Relaxed point defects in PbTi2O6 (Pbcn)

Each is one defect in a periodic cell, named by the atoms that it adds and removes. Nearby atoms may have rearranged, and its site needn't be the most stable one. Unless it was free, the lattice is the bulk crystal's, which may come from another functional.

Pb in place of one O atom (O95Pb17Ti32, charge +3, atomic moments summing to 0.9 μB), loosely relaxed in r2SCAN:
144
Lattice="0 -11.3411 0 0 -5.6705 10.1296 -14.1066 0 0" pbc="T T T"
O -1.387 -3.359 0.079
O -1.349 -9.068 0.191
O -5.715 -6.21 0.164
O -5.693 -0.508 0.168
O -1.185 -6.338 0.442
O -5.876 -9.153 0.47
O -10.487 -6.28 0.523
O -5.878 -3.498 0.453
O -1.216 -0.669 0.481
O -10.698 -9.172 0.558
O -10.676 -3.464 0.583
O -10.483 -0.669 0.598
Ti -2.523 -1.898 1.017
Ti -4.638 -10.385 1.134
Ti -2.416 -7.559 1.128
Ti -4.669 -4.767 1.105
Ti -11.747 -7.439 1.245
Pb -7.074 -7.387 1.286
Pb -0.06 -4.531 1.263
Pb -7.02 -1.721 1.257
Ti -9.489 -10.367 1.37
Pb -0.032 -10.259 1.385
Ti -9.459 -4.644 1.401
Ti -11.692 -1.891 1.399
O -3.611 -12.067 1.977
O -3.416 -9.23 1.974
O -3.646 -6.414 1.981
O -3.494 -3.583 1.957
O -8.245 -9.137 2.073
O -12.955 -6.31 2.068
O -8.222 -3.416 2.105
O -13.013 -12.058 2.271
O -8.381 -11.824 2.352
O -12.652 -8.986 2.408
O -8.363 -6.082 2.354
O -12.723 -3.371 2.353
O -1.381 -2.595 2.457
O -1.321 -8.069 2.648
O -5.681 -10.847 2.696
O -5.709 -5.203 2.685
O -10.565 -7.536 2.931
O -5.889 -7.889 2.989
O -1.246 -5.118 2.964
O -5.838 -2.185 2.981
O -1.151 -10.75 3.126
O -10.425 -10.49 3.127
O -10.426 -4.847 3.098
O -10.718 -1.984 3.14
Ti -2.548 -3.91 3.601
Ti -4.604 -12.288 3.667
Ti -2.476 -9.45 3.666
Ti -4.66 -6.657 3.655
Pb -0.489 -12.817 3.839
Pb -7.049 -9.627 3.783
Ti -11.354 -8.877 3.778
Pb -0.056 -6.811 3.801
Pb -6.961 -3.925 3.785
Ti -9.292 -12.33 3.915
Ti -11.705 -3.764 3.935
Ti -9.324 -6.407 3.98
O -3.363 -13.494 4.445
Pb -12.153 -11.376 4.399
O -3.636 -10.653 4.514
O -3.465 -7.817 4.501
O -3.675 -5.016 4.518
O -8.165 -13.55 4.63
O -8.239 -7.807 4.575
O -12.948 -4.974 4.606
O -12.766 -13.554 4.848
O -8.39 -10.841 4.898
O -12.683 -7.953 4.87
O -8.367 -5.068 4.925
O -1.382 -8.878 5.125
O -1.325 -3.32 5.108
O -5.684 -11.866 5.227
O -5.728 -6.172 5.227
O -5.891 -9.159 5.525
O -1.214 -6.286 5.527
O -5.836 -3.467 5.541
O -10.454 -12.08 5.619
O -1.252 -12.022 5.59
O -10.672 -9.214 5.578
O -10.438 -6.347 5.616
O -10.702 -3.536 5.644
Ti -4.657 -10.395 6.189
Ti -2.467 -7.551 6.188
Ti -4.648 -4.746 6.226
Ti -2.511 -13.281 6.254
Pb -7.065 -7.376 6.333
Pb -0.064 -4.551 6.33
Pb -7.005 -13.047 6.38
Pb -0.101 -10.075 6.387
Ti -9.459 -10.371 6.483
Ti -11.656 -7.486 6.539
Ti -9.487 -4.695 6.525
Ti -11.638 -13.374 6.643
O -3.392 -14.928 7.023
O -3.419 -9.225 6.997
O -3.658 -6.381 7.043
O -3.662 -12.077 7.05
O -12.862 -12.039 7.13
O -8.237 -9.132 7.127
O -8.238 -14.792 7.163
O -12.929 -6.292 7.158
O -12.739 -14.743 7.45
O -8.421 -11.842 7.414
O -8.413 -6.152 7.445
O -12.665 -8.935 7.481
O -1.334 -13.749 7.736
O -1.336 -8.063 7.703
O -5.714 -10.87 7.751
O -5.715 -5.168 7.769
O -5.882 -7.863 8.049
O -5.848 -13.568 8.081
O -1.264 -10.764 8.073
O -10.465 -10.608 8.137
O -1.185 -5.069 8.071
O -10.66 -13.488 8.212
O -10.642 -7.762 8.163
O -10.484 -4.954 8.173
Ti -2.47 -9.504 8.705
Ti -4.663 -6.604 8.714
Ti -2.409 -15.158 8.784
Pb -0.04 -12.433 8.808
Ti -4.62 -12.315 8.76
Pb -7.033 -9.619 8.843
Pb -7.057 -15.28 8.878
Pb -0.045 -6.815 8.869
Ti -9.438 -12.236 9.008
Ti -11.68 -9.448 9.012
Ti -9.451 -6.614 9.026
Ti -11.713 -15.2 9.075
O -3.452 -7.833 9.512
O -3.645 -16.33 9.571
O -3.39 -13.5 9.559
O -3.672 -10.672 9.563
O -8.235 -13.495 9.678
O -12.942 -10.669 9.669
O -8.222 -7.849 9.676
O -12.943 -16.388 9.781
O -12.772 -13.65 9.904
O -8.414 -10.788 9.948
O -8.419 -16.477 9.965
O -12.753 -7.956 9.986

Pb in place of one O atom (O95Pb17Ti32, charge +1, atomic moments summing to 0.9 μB), loosely relaxed in r2SCAN:
144
Lattice="0 -11.3411 0 0 -5.6705 10.1296 -14.1066 0 0" pbc="T T T"
O -1.383 -3.365 0.073
O -1.357 -9.045 0.189
O -5.736 -6.195 0.152
O -5.691 -0.509 0.162
O -1.188 -6.32 0.445
O -5.885 -3.489 0.444
O -5.867 -9.148 0.471
O -10.494 -6.298 0.535
O -1.216 -0.676 0.468
O -10.699 -9.177 0.575
O -10.657 -3.473 0.585
O -10.438 -0.664 0.588
Ti -2.518 -1.91 1.014
Ti -4.634 -10.385 1.126
Ti -2.427 -7.54 1.117
Ti -4.667 -4.758 1.088
Pb -0.018 -10.243 1.33
Ti -11.757 -7.448 1.267
Pb -7.077 -7.367 1.277
Pb -0.049 -4.507 1.284
Pb -7.013 -1.719 1.255
Ti -9.482 -10.359 1.366
Ti -9.462 -4.642 1.418
Ti -11.692 -1.862 1.376
O -3.605 -12.065 1.977
O -3.441 -9.203 1.95
O -3.665 -6.396 1.966
O -3.526 -3.584 1.958
O -12.916 -11.968 2.066
O -8.23 -9.128 2.063
O -12.959 -6.308 2.086
O -8.223 -3.411 2.118
O -8.358 -11.821 2.36
O -12.669 -8.982 2.428
O -8.375 -6.092 2.36
O -12.713 -3.339 2.37
O -1.419 -2.622 2.444
O -1.362 -8.005 2.641
O -5.685 -10.847 2.687
O -5.739 -5.196 2.661
O -5.902 -7.88 2.98
O -10.574 -7.541 2.955
O -1.238 -5.111 2.979
O -5.839 -2.185 2.981
O -1.164 -10.648 3.064
O -10.38 -10.453 3.122
O -10.415 -4.845 3.109
O -10.733 -1.92 3.163
Ti -4.678 -6.63 3.647
Ti -2.547 -3.898 3.608
Ti -4.598 -12.28 3.662
Ti -2.492 -9.412 3.651
Pb -7.047 -9.62 3.775
Ti -11.36 -8.888 3.794
Pb -0.062 -6.816 3.822
Pb -6.953 -3.929 3.798
Pb -0.53 -12.768 3.857
Ti -9.252 -12.318 3.929
Ti -9.337 -6.405 3.993
Ti -11.724 -3.77 3.97
Pb -12.139 -11.51 4.251
O -3.387 -13.506 4.432
O -3.651 -10.645 4.501
O -3.541 -7.794 4.498
O -3.695 -5.008 4.508
O -8.15 -13.555 4.639
O -8.245 -7.819 4.576
O -12.946 -4.998 4.616
O -12.68 -13.662 4.947
O -8.38 -10.837 4.906
O -12.682 -7.945 4.889
O -8.347 -5.083 4.927
O -1.446 -8.809 5.077
O -1.371 -3.342 5.146
O -5.694 -11.867 5.216
O -5.756 -6.163 5.218
O -5.897 -9.167 5.521
O -1.22 -6.266 5.539
O -10.426 -12.087 5.633
O -10.694 -9.232 5.598
O -10.419 -6.362 5.635
O -10.638 -3.577 5.64
O -5.832 -3.462 5.551
O -1.415 -12.003 5.666
Ti -4.653 -10.406 6.186
Ti -2.466 -7.573 6.169
Ti -4.651 -4.764 6.238
Ti -2.519 -13.286 6.262
Pb -0.015 -10.091 6.273
Pb -7.066 -7.394 6.326
Pb -0.061 -4.54 6.339
Pb -6.995 -13.046 6.393
Ti -9.476 -10.392 6.492
Ti -9.466 -4.714 6.529
Ti -11.624 -13.382 6.622
Ti -11.657 -7.51 6.573
O -3.42 -9.236 6.982
O -3.682 -6.392 7.029
O -3.423 -14.964 7.064
O -3.721 -12.085 7.055
O -8.247 -9.145 7.128
O -8.22 -14.797 7.165
O -12.828 -12.11 7.173
O -12.928 -6.292 7.16
O -12.708 -14.783 7.448
O -8.416 -11.85 7.43
O -12.636 -8.883 7.547
O -8.376 -6.157 7.453
O -1.341 -13.756 7.749
O -5.736 -10.868 7.743
O -1.359 -8.047 7.704
O -5.719 -5.177 7.776
O -5.883 -7.878 8.046
O -5.856 -13.57 8.097
O -1.248 -10.757 8.084
O -10.465 -10.627 8.142
O -1.188 -5.071 8.079
O -10.634 -13.524 8.232
O -10.587 -7.762 8.175
O -10.457 -4.967 8.185
Ti -2.428 -9.526 8.677
Ti -4.658 -6.622 8.708
Ti -2.418 -15.161 8.777
Pb -0.039 -12.421 8.809
Ti -4.619 -12.301 8.759
Pb -7.051 -9.637 8.848
Pb -7.046 -15.284 8.882
Pb -0.041 -6.832 8.863
Ti -9.456 -12.259 9.017
Ti -11.676 -9.443 9.018
Ti -9.427 -6.61 9.03
Ti -11.693 -15.19 9.056
O -3.462 -7.836 9.514
O -3.641 -16.336 9.575
O -3.402 -13.494 9.551
O -3.678 -10.67 9.555
O -12.949 -16.368 9.722
O -8.237 -13.505 9.686
O -12.933 -10.67 9.7
O -8.208 -7.859 9.681
O -12.778 -13.653 9.922
O -8.387 -16.475 9.976
O -8.417 -10.802 9.965
O -12.743 -7.957 9.98

Pb in place of one O atom (O95Pb17Ti32, charge +5, atomic moments summing to 0.8 μB), loosely relaxed in r2SCAN:
144
Lattice="0 -11.3411 0 0 -5.6705 10.1296 -14.1066 0 0" pbc="T T T"
O -1.392 -3.362 0.108
O -1.355 -9.053 0.193
O -5.713 -6.215 0.183
O -5.689 -0.511 0.175
O -10.698 -9.172 0.535
O -5.875 -9.164 0.483
O -10.486 -6.287 0.515
O -1.181 -6.335 0.466
O -10.673 -3.478 0.541
O -5.882 -3.512 0.458
O -1.214 -0.659 0.494
O -10.485 -0.67 0.583
Ti -2.515 -1.9 1.039
Ti -4.631 -10.394 1.148
Ti -2.41 -7.556 1.144
Ti -4.672 -4.774 1.132
Pb -7.008 -1.747 1.239
Ti -9.477 -10.366 1.323
Ti -11.735 -7.438 1.254
Pb -7.066 -7.4 1.288
Pb -0.051 -4.527 1.273
Ti -11.657 -1.978 1.296
Pb -0.044 -10.237 1.373
Ti -9.427 -4.673 1.397
O -3.606 -12.068 1.988
O -3.402 -9.246 2.004
O -3.637 -6.415 2.005
O -3.491 -3.581 1.974
O -8.239 -9.15 2.069
O -12.949 -6.309 2.068
O -8.223 -3.421 2.107
O -13.05 -12.06 2.234
O -8.364 -11.833 2.323
O -8.369 -6.09 2.344
O -12.693 -3.369 2.331
O -12.656 -9.017 2.414
O -1.361 -2.591 2.474
O -5.672 -10.849 2.711
O -1.312 -8.083 2.67
O -5.697 -5.22 2.71
O -10.57 -7.536 2.939
O -5.867 -7.892 2.998
O -1.232 -5.112 2.981
O -5.835 -2.194 2.988
O -1.143 -10.742 3.132
O -10.403 -10.466 3.116
O -10.424 -4.83 3.087
O -10.736 -1.906 3.14
Ti -2.537 -3.909 3.61
Ti -4.613 -12.287 3.672
Ti -2.475 -9.455 3.68
Ti -4.63 -6.67 3.675
Pb -7.035 -9.614 3.791
Ti -11.375 -8.863 3.791
Pb -0.048 -6.809 3.802
Pb -6.95 -3.94 3.798
Pb -0.579 -12.769 3.887
Ti -9.19 -12.325 3.903
Ti -11.713 -3.781 3.93
Ti -9.328 -6.41 3.985
Pb -12.027 -11.576 4.109
O -3.323 -13.457 4.457
O -3.63 -10.645 4.529
O -3.385 -7.831 4.522
O -3.657 -5.018 4.534
O -8.14 -13.567 4.646
O -8.233 -7.798 4.573
O -12.947 -4.97 4.606
O -12.816 -13.535 4.829
O -8.379 -10.845 4.889
O -12.711 -7.974 4.871
O -8.38 -5.06 4.923
O -1.335 -3.296 5.138
O -5.674 -11.865 5.236
O -1.287 -8.969 5.202
O -5.703 -6.186 5.238
O -5.882 -9.152 5.535
O -1.197 -6.303 5.536
O -10.484 -12.05 5.585
O -10.682 -9.214 5.56
O -10.473 -6.337 5.594
O -10.73 -3.485 5.645
O -5.824 -3.469 5.551
O -1.229 -11.929 5.654
Ti -4.65 -10.387 6.202
Ti -2.444 -7.547 6.227
Ti -4.647 -4.754 6.227
Ti -2.536 -13.289 6.294
Pb -7.067 -7.367 6.335
Pb -0.067 -4.545 6.326
Pb -6.982 -13.038 6.399
Ti -9.469 -10.353 6.47
Pb -0.136 -10.129 6.474
Ti -11.671 -7.464 6.513
Ti -9.493 -4.662 6.52
Ti -11.674 -13.338 6.635
O -3.406 -14.904 7.035
O -3.411 -9.226 7.022
O -3.662 -12.069 7.069
O -12.93 -11.923 7.067
O -8.244 -9.128 7.118
O -3.633 -6.383 7.058
O -8.239 -14.79 7.168
O -12.941 -6.29 7.16
O -12.779 -14.684 7.441
O -8.448 -11.853 7.384
O -12.716 -9.012 7.384
O -8.451 -6.157 7.419
O -1.32 -8.078 7.729
O -1.35 -13.731 7.753
O -5.722 -10.883 7.755
O -5.717 -5.184 7.767
O -5.842 -13.575 8.099
O -1.263 -10.763 8.118
O -10.471 -10.608 8.121
O -5.884 -7.862 8.054
O -10.703 -7.782 8.143
O -1.197 -5.052 8.066
O -10.508 -4.944 8.149
O -10.699 -13.449 8.185
Ti -4.665 -6.602 8.723
Ti -2.424 -15.151 8.795
Pb -0.038 -12.451 8.823
Ti -4.622 -12.312 8.785
Pb -7.031 -9.619 8.834
Ti -2.502 -9.481 8.751
Pb -7.043 -15.285 8.878
Pb -0.065 -6.786 8.873
Ti -9.427 -12.243 9.002
Ti -11.697 -9.48 8.964
Ti -9.467 -6.625 8.998
Ti -11.726 -15.193 9.061
O -3.45 -7.835 9.528
O -3.648 -16.33 9.578
O -3.397 -13.499 9.585
O -3.673 -10.675 9.583
O -8.236 -13.497 9.673
O -12.947 -10.671 9.657
O -8.237 -7.847 9.657
O -12.954 -16.376 9.767
O -8.432 -16.48 9.93
O -12.774 -13.647 9.914
O -8.418 -10.788 9.929
O -12.765 -7.961 9.946

Pb in place of one O atom (O95Pb17Ti32, charge -1, atomic moments summing to 0.9 μB), loosely relaxed in r2SCAN:
144
Lattice="0 -11.3411 0 0 -5.6705 10.1296 -14.1066 0 0" pbc="T T T"
O -1.439 -8.964 0.11
O -5.778 -6.179 0.134
O -1.396 -3.389 0.056
O -5.696 -0.511 0.15
O -5.897 -3.482 0.447
O -1.223 -0.719 0.447
O -5.862 -9.147 0.468
O -1.202 -6.302 0.451
O -10.701 -9.202 0.59
O -10.49 -6.314 0.553
O -10.646 -3.506 0.571
O -10.388 -0.68 0.586
Ti -2.511 -1.929 1.008
Ti -4.626 -10.391 1.117
Ti -2.444 -7.545 1.094
Ti -4.679 -4.767 1.087
Pb -0.014 -10.167 1.306
Ti -11.756 -7.468 1.309
Pb -7.071 -7.372 1.281
Pb -0.061 -4.496 1.306
Pb -7.016 -1.713 1.251
Ti -9.478 -10.371 1.365
Ti -9.462 -4.65 1.422
Ti -11.685 -1.862 1.379
O -3.458 -9.19 1.934
O -3.696 -6.393 1.95
O -3.618 -12.067 1.963
O -12.784 -11.934 2.022
O -3.591 -3.597 1.973
O -8.219 -9.132 2.06
O -12.961 -6.303 2.1
O -8.227 -3.406 2.117
O -8.342 -11.819 2.377
O -8.356 -6.089 2.367
O -12.705 -3.335 2.387
O -1.46 -2.684 2.399
O -12.582 -8.91 2.51
O -1.378 -7.986 2.624
O -5.695 -10.849 2.668
O -5.763 -5.205 2.66
O -5.899 -7.886 2.984
O -10.519 -7.52 2.958
O -1.238 -5.128 3.002
O -5.848 -2.177 2.978
O -1.27 -10.636 3.081
O -10.337 -10.447 3.136
O -10.396 -4.844 3.126
O -10.701 -1.935 3.171
Ti -4.596 -12.268 3.648
Ti -2.483 -9.414 3.634
Ti -4.678 -6.623 3.645
Ti -2.544 -3.885 3.599
Pb -0.534 -12.759 3.82
Pb -7.047 -9.629 3.774
Ti -11.281 -8.869 3.824
Pb -0.056 -6.842 3.838
Pb -6.952 -3.917 3.793
Ti -9.258 -12.312 3.941
Ti -9.317 -6.384 4.003
Ti -11.71 -3.758 3.996
Pb -12.148 -11.496 4.219
O -3.388 -13.493 4.405
O -3.697 -10.631 4.492
O -3.551 -7.763 4.52
O -3.709 -4.999 4.497
O -8.153 -13.554 4.647
O -8.246 -7.827 4.577
O -12.942 -4.989 4.623
O -8.369 -10.835 4.925
O -12.65 -7.941 4.905
O -8.317 -5.083 4.941
O -12.589 -13.675 4.987
O -1.422 -8.778 5.061
O -5.717 -11.86 5.197
O -5.76 -6.163 5.218
O -1.394 -3.341 5.158
O -5.904 -9.164 5.517
O -1.218 -6.256 5.543
O -5.834 -3.452 5.546
O -10.412 -12.081 5.644
O -10.682 -9.229 5.649
O -10.403 -6.373 5.644
O -1.5 -11.945 5.72
O -10.593 -3.597 5.657
Ti -2.511 -13.256 6.238
Ti -4.65 -10.413 6.176
Ti -2.464 -7.569 6.163
Ti -4.654 -4.759 6.228
Pb -0.035 -10.113 6.266
Pb -7.059 -7.407 6.324
Pb -0.063 -4.527 6.341
Pb -6.997 -13.032 6.395
Ti -9.474 -10.403 6.51
Ti -9.442 -4.72 6.544
Ti -11.611 -13.367 6.618
Ti -11.654 -7.515 6.582
O -3.779 -12.08 7.046
O -3.415 -9.239 6.961
O -3.675 -6.386 7.028
O -3.461 -14.953 7.061
O -8.25 -9.147 7.141
O -12.939 -6.306 7.13
O -8.207 -14.795 7.17
O -12.831 -12.117 7.196
O -12.695 -14.783 7.441
O -8.418 -11.855 7.448
O -8.353 -6.171 7.458
O -12.647 -8.892 7.554
O -1.345 -13.749 7.731
O -5.773 -10.863 7.723
O -1.357 -8.054 7.7
O -5.722 -5.184 7.768
O -5.873 -7.887 8.042
O -5.88 -13.572 8.097
O -1.243 -10.76 8.099
O -1.196 -5.064 8.073
O -10.62 -13.53 8.245
O -10.473 -10.639 8.154
O -10.59 -7.767 8.191
O -10.42 -4.976 8.189
Ti -2.444 -15.15 8.747
Ti -4.642 -12.286 8.742
Ti -2.431 -9.532 8.669
Ti -4.652 -6.627 8.703
Pb -0.046 -12.441 8.831
Pb -7.038 -15.289 8.883
Pb -7.055 -9.644 8.859
Pb -0.031 -6.836 8.853
Ti -11.695 -15.21 9.049
Ti -9.466 -12.273 9.035
Ti -11.691 -9.458 9.027
Ti -9.423 -6.614 9.03
O -3.463 -13.471 9.532
O -3.704 -10.662 9.542
O -3.471 -7.85 9.499
O -12.886 -16.441 9.608
O -3.646 -16.343 9.571
O -8.244 -13.519 9.698
O -12.941 -10.683 9.721
O -8.201 -7.867 9.678
O -8.363 -16.485 9.983
O -12.787 -13.684 9.954
O -8.423 -10.808 9.972
O -12.747 -7.981 9.991

Pb in place of one O atom (O95Pb17Ti32, charge -3, atomic moments summing to 0.9 μB), loosely relaxed in r2SCAN:
144
Lattice="0 -11.3411 0 0 -5.6705 10.1296 -14.1066 0 0" pbc="T T T"
O -1.511 -8.897 0.025
O -5.811 -6.16 0.12
O -1.423 -3.401 0.069
O -5.738 -0.501 0.12
O -1.219 -6.301 0.437
O -5.897 -3.47 0.449
O -1.256 -0.742 0.42
O -5.894 -9.143 0.46
O -10.706 -9.23 0.59
O -10.462 -6.316 0.559
O -10.653 -3.523 0.575
O -10.385 -0.691 0.594
Ti -2.527 -1.919 0.999
Ti -4.657 -10.402 1.104
Ti -2.473 -7.561 1.06
Ti -4.679 -4.771 1.085
Pb -0.032 -10.09 1.33
Ti -11.756 -7.466 1.341
Pb -7.082 -7.372 1.275
Pb -0.056 -4.5 1.285
Pb -7.021 -1.706 1.253
Ti -9.486 -10.38 1.365
Ti -9.469 -4.656 1.419
Ti -11.694 -1.867 1.393
O -3.67 -12.066 1.938
O -3.531 -9.195 1.904
O -3.729 -6.386 1.932
O -12.913 -6.237 2.001
O -3.602 -3.593 1.961
O -12.74 -11.956 2.078
O -8.235 -9.128 2.066
O -8.231 -3.401 2.105
O -8.348 -11.821 2.381
O -8.33 -6.065 2.38
O -12.72 -3.335 2.393
O -1.493 -2.629 2.414
O -12.504 -8.824 2.584
O -1.461 -8.052 2.557
O -5.74 -10.856 2.652
O -5.773 -5.192 2.652
O -5.915 -7.881 2.981
O -10.466 -7.479 2.954
O -1.271 -5.095 2.959
O -5.862 -2.175 2.978
O -1.426 -10.7 3.144
O -10.39 -4.83 3.135
O -10.323 -10.458 3.154
O -10.675 -1.958 3.171
Ti -4.612 -12.251 3.649
Ti -2.517 -9.408 3.611
Ti -4.688 -6.612 3.634
Ti -2.534 -3.882 3.581
Pb -0.527 -12.725 3.812
Pb -7.059 -9.625 3.777
Pb -0.039 -6.897 3.83
Pb -6.962 -3.91 3.781
Ti -9.274 -12.309 3.941
Ti -11.19 -8.833 3.859
Ti -9.308 -6.349 4.01
Ti -11.71 -3.73 3.999
Pb -12.162 -11.44 4.249
O -3.412 -13.467 4.4
O -3.774 -10.614 4.487
O -3.579 -7.734 4.526
O -3.733 -4.981 4.481
O -8.171 -13.559 4.642
O -8.257 -7.818 4.581
O -12.929 -4.925 4.658
O -8.35 -10.848 4.939
O -12.569 -13.628 4.977
O -12.54 -8.013 4.982
O -8.31 -5.061 4.954
O -1.466 -8.782 5.068
O -1.405 -3.322 5.136
O -5.745 -11.86 5.193
O -5.787 -6.151 5.201
O -5.923 -9.147 5.517
O -5.853 -3.444 5.537
O -10.414 -12.076 5.647
O -10.391 -6.358 5.65
O -1.307 -6.203 5.592
O -1.511 -11.928 5.715
O -10.599 -9.241 5.684
O -10.594 -3.58 5.671
Ti -2.454 -7.535 6.147
Ti -2.532 -13.237 6.21
Ti -4.664 -10.401 6.174
Ti -4.671 -4.756 6.207
Pb -0.058 -10.095 6.28
Pb -7.066 -7.4 6.328
Pb -0.091 -4.519 6.341
Pb -7.015 -13.034 6.382
Ti -9.45 -10.42 6.532
Ti -11.624 -13.36 6.623
Ti -11.651 -7.512 6.592
Ti -9.457 -4.715 6.554
O -3.485 -14.936 7.021
O -3.8 -12.072 7.03
O -3.443 -9.246 6.978
O -3.718 -6.379 7.025
O -12.967 -6.323 7.1
O -8.219 -14.788 7.174
O -12.85 -12.112 7.2
O -8.242 -9.144 7.158
O -12.709 -14.775 7.435
O -8.411 -11.866 7.465
O -8.352 -6.168 7.465
O -12.643 -8.894 7.559
O -1.359 -13.744 7.692
O -5.802 -10.856 7.709
O -1.362 -8.054 7.701
O -5.746 -5.178 7.751
O -5.884 -7.887 8.04
O -5.905 -13.571 8.085
O -1.261 -10.762 8.1
O -1.202 -5.047 8.082
O -10.621 -13.522 8.241
O -10.473 -10.647 8.167
O -10.588 -7.78 8.222
O -10.412 -4.978 8.185
Ti -2.484 -15.131 8.721
Ti -4.681 -12.273 8.722
Ti -2.447 -9.528 8.665
Ti -4.66 -6.623 8.689
Pb -0.063 -12.465 8.832
Pb -7.05 -15.294 8.877
Pb -7.055 -9.639 8.871
Pb -0.032 -6.825 8.854
Ti -9.481 -12.277 9.046
Ti -11.693 -9.461 9.029
Ti -9.432 -6.613 9.035
Ti -11.721 -15.223 9.054
O -12.826 -16.504 9.539
O -3.549 -13.473 9.497
O -3.721 -10.66 9.532
O -3.495 -7.852 9.487
O -3.672 -16.343 9.556
O -8.257 -13.528 9.704
O -12.96 -10.679 9.68
O -8.207 -7.865 9.682
O -8.371 -16.484 9.989
O -12.789 -13.697 9.962
O -8.421 -10.805 9.974
O -12.766 -7.995 10.007

Pb in place of one Ti atom (O96Pb17Ti31, charge -2), loosely relaxed in r2SCAN:
144
Lattice="0 -11.3411 0 0 -5.6705 10.1296 -14.1066 0 0" pbc="T T T"
O -5.74 -6.185 0.141
O -1.388 -3.347 0.117
O -1.361 -8.988 0.163
O -5.683 -0.514 0.152
O -1.184 -0.666 0.436
O -5.855 -9.155 0.462
O -10.474 -6.359 0.539
O -1.195 -6.301 0.493
O -10.672 -3.55 0.545
O -5.888 -3.484 0.455
O -10.386 -0.72 0.526
O -10.703 -9.23 0.588
Ti -4.603 -10.393 1.131
Ti -2.44 -7.556 1.146
Ti -4.663 -4.755 1.131
Ti -2.467 -1.908 1.104
Pb -0.016 -10.248 1.223
Ti -9.448 -10.408 1.33
Ti -11.715 -7.499 1.328
Pb -7.051 -7.39 1.266
Pb -0.02 -4.462 1.291
Pb -7.023 -1.723 1.26
Ti -9.474 -4.699 1.401
Ti -11.686 -1.814 1.415
O -3.64 -12.044 1.97
O -12.754 -11.826 1.957
O -8.219 -9.159 2.044
O -3.448 -9.187 1.957
O -3.679 -6.384 1.962
O -12.919 -6.244 2.045
O -3.544 -3.573 1.964
O -8.227 -3.476 2.081
O -12.911 -8.876 2.287
O -8.413 -6.18 2.346
O -8.334 -11.856 2.365
O -12.739 -3.279 2.396
O -1.481 -2.5 2.527
O -5.682 -10.84 2.687
O -1.431 -7.927 2.733
O -5.747 -5.197 2.687
O -1.256 -10.609 2.916
O -10.337 -10.755 3.004
O -5.884 -7.874 2.999
O -10.674 -7.72 3.011
O -1.196 -5.034 2.997
O -5.848 -2.201 2.998
O -10.441 -4.952 3.092
O -10.667 -2.134 3.108
Ti -2.458 -3.765 3.633
Ti -4.617 -12.284 3.659
Ti -2.414 -9.449 3.661
Ti -4.647 -6.622 3.671
Pb -0.033 -12.583 3.817
Pb -7.06 -9.656 3.775
Pb -14.096 -6.767 3.773
Pb -7.033 -3.954 3.81
Ti -9.445 -12.317 3.931
Pb -11.674 -9.46 3.923
Ti -9.462 -6.582 3.914
Ti -11.647 -3.755 3.974
O -3.398 -13.456 4.479
O -3.657 -10.629 4.504
O -3.459 -7.77 4.525
O -3.667 -4.966 4.489
O -8.191 -13.54 4.614
O -8.256 -7.879 4.574
O -12.916 -5.024 4.599
O -13.005 -10.779 4.781
O -8.404 -10.833 4.906
O -8.369 -5.191 4.895
O -12.613 -13.789 5.038
O -12.813 -7.929 4.991
O -5.703 -11.854 5.214
O -1.397 -8.998 5.228
O -5.706 -6.186 5.236
O -1.366 -3.319 5.211
O -5.885 -9.167 5.509
O -1.191 -6.295 5.519
O -5.847 -3.479 5.533
O -10.451 -12.03 5.6
O -10.462 -6.38 5.618
O -10.554 -3.576 5.611
O -1.323 -11.883 5.709
O -10.631 -9.149 5.793
Ti -2.41 -13.187 6.199
Ti -4.623 -10.401 6.183
Ti -2.424 -7.534 6.165
Ti -4.606 -4.73 6.193
Pb -7.025 -13.054 6.345
Pb -7.057 -7.417 6.302
Pb -14.103 -4.517 6.319
Pb -0.041 -10.172 6.402
Ti -11.677 -13.208 6.501
Ti -9.461 -10.417 6.486
Ti -11.655 -7.499 6.526
Ti -9.436 -4.73 6.478
O -3.437 -9.224 7.025
O -3.635 -6.38 7.035
O -3.43 -14.916 7.065
O -8.19 -14.832 7.14
O -3.7 -12.062 7.052
O -8.219 -9.167 7.149
O -12.918 -12.009 7.218
O -12.922 -6.274 7.157
O -12.697 -14.713 7.434
O -8.397 -11.862 7.446
O -8.379 -6.211 7.419
O -12.765 -8.965 7.498
O -5.719 -10.853 7.742
O -1.37 -8.014 7.736
O -1.356 -13.687 7.768
O -5.683 -5.174 7.759
O -5.866 -7.873 8.04
O -1.179 -5.023 8.047
O -5.868 -13.548 8.065
O -1.198 -10.685 8.117
O -10.637 -13.499 8.178
O -10.477 -10.649 8.166
O -10.687 -7.785 8.186
O -10.431 -4.974 8.155
Ti -2.428 -15.135 8.724
Ti -4.62 -12.294 8.729
Ti -2.479 -9.454 8.719
Ti -4.648 -6.628 8.707
Pb -0.005 -6.83 8.846
Pb -7.015 -15.296 8.863
Pb -0.046 -12.455 8.897
Pb -7.041 -9.658 8.863
Ti -11.664 -15.154 8.984
Ti -9.466 -12.303 9.002
Ti -11.678 -9.474 9.024
Ti -9.432 -6.646 8.993
O -3.45 -7.828 9.528
O -12.931 -16.354 9.614
O -3.62 -16.312 9.579
O -3.425 -13.463 9.566
O -3.668 -10.647 9.563
O -8.235 -13.55 9.677
O -12.941 -10.673 9.702
O -8.209 -7.887 9.66
O -8.354 -16.524 9.932
O -12.723 -13.647 9.913
O -8.411 -10.837 9.967
O -12.748 -7.986 9.996
